Relaxed structures: SrAl2As2

In SrAl2As2, every As atom was replaced by P or Bi. Each began in the structure of SrAl2As2, and the atoms and the lattice relaxed within its symmetry.

SrAl2As2 (P63/mmc), relaxed in PBEsol+D3 (GPAW):
{"group": "P6_3/mmc", "cell": {"a": 3.995, "c": 17.376}, "sites": [["Al", "4f", "1/3", "2/3", 0.1767], ["As", "4f", "1/3", "2/3", 0.6183], ["Sr", "2a", 0, 0, 0]]}

SrAl2Bi2 (P63/mmc), relaxed in PBEsol (VASP):
{"group": "P6_3/mmc", "cell": {"a": 4.46, "c": 18.326}, "sites": [["Al", "4f", "1/3", "2/3", 0.1799], ["Bi", "4f", "1/3", "2/3", 0.6197], ["Sr", "2a", 0, 0, 0]]}

SrAl2Bi2 (P63/mmc), relaxed in PBEsol+D3 (GPAW):
{"group": "P6_3/mmc", "cell": {"a": 4.437, "c": 18.147}, "sites": [["Al", "4f", "1/3", "2/3", 0.1799], ["Bi", "4f", "1/3", "2/3", 0.6196], ["Sr", "2a", 0, 0, 0]]}

SrAl2P2 (P63/mmc), held on the lattice of SrAl2As2, relaxed in r2SCAN (VASP):
{"group": "P6_3/mmc", "cell": {"a": 4.036, "c": 17.566}, "sites": [["Al", "4f", "1/3", "2/3", 0.175], ["P", "4f", "1/3", "2/3", 0.6201], ["Sr", "2a", 0, 0, 0]]}

SrAl2P2 (P63/mmc), held on the lattice of SrAl2As2, relaxed in PBEsol (VASP):
{"group": "P6_3/mmc", "cell": {"a": 4.019, "c": 17.466}, "sites": [["Al", "4f", "1/3", "2/3", 0.1745], ["P", "4f", "1/3", "2/3", 0.619], ["Sr", "2a", 0, 0, 0]]}

SrAl2P2 (P63/mmc), held on the lattice of SrAl2As2, relaxed in PBEsol+D3 (GPAW):
{"group": "P6_3/mmc", "cell": {"a": 3.995, "c": 17.376}, "sites": [["Al", "4f", "1/3", "2/3", 0.1749], ["P", "4f", "1/3", "2/3", 0.6192], ["Sr", "2a", 0, 0, 0]]}
